Crystal record: VW4Ge3 (I4/mcm)

VW4Ge3 was derived from VW4Si3 (I4/mcm; itself a constructed crystal) by replacing Si by Ge.

Method
The geometry is from r2SCAN (VASP, 520 eV cutoff) under symmetry constraints. Values from PBEsol (VASP) and the machine-learned potential PET-OMAD-S follow a separate relaxation.

Computing times, on virtual CPUs of a shared Intel Xeon server
Method | k-points | One run
r2SCAN (VASP) | 7×7×7 | not given
r2SCAN (GPAW) | 7×7×7 | 8.3 min on 8 CPUs
PBEsol (VASP) | 7×7×7 | not given
OFR2 (VASP) | 7×7×7 | not given
PET-OMAD-S | n/a | under 1 s on 1 CPU
One run is the wall time to compute the 16-atom cell from scratch, at fixed geometry with those k-points, plus any analysis of its bands, orbitals and charges, which differs between methods.

The density of states is a broadened average over interpolated bands, and can be 20% or more from the value at the Fermi level itself.

Properties
Formation energy (eV/atom): r2SCAN gives 0.060, PBEsol gives −0.015, PET-OMAD-S gives −0.005
Volume per atom (Å³): r2SCAN gives 14.76, PBEsol gives 14.59, PET-OMAD-S gives 14.61
Bulk modulus (GPa): PET-OMAD-S gives 234
Density of states within 0.4 eV of E_F (states/eV per atom): r2SCAN gives 0.50, PBEsol gives 0.54

It has no band gap in r2SCAN, and the states at the Fermi level are mainly W d and V d.

Stability
At 0 K, PET-OMAD-S finds no imaginary vibration at the zone centre. In r2SCAN it is unstable against its elements.

Structure
data_VW4Ge3
_symmetry_space_group_name_H-M 'I4/mcm'
_symmetry_Int_Tables_number 140
_cell_length_a 9.826
_cell_length_b 9.826
_cell_length_c 4.891
_cell_angle_alpha 90
_cell_angle_beta 90
_cell_angle_gamma 90
loop_
_atom_site_label
_atom_site_fract_x
_atom_site_fract_y
_atom_site_fract_z
Ge1 0 0 0.25
Ge2 0.3372 0.1628 0
V1 0 0.5 0.25
W1 0.0785 0.2311 0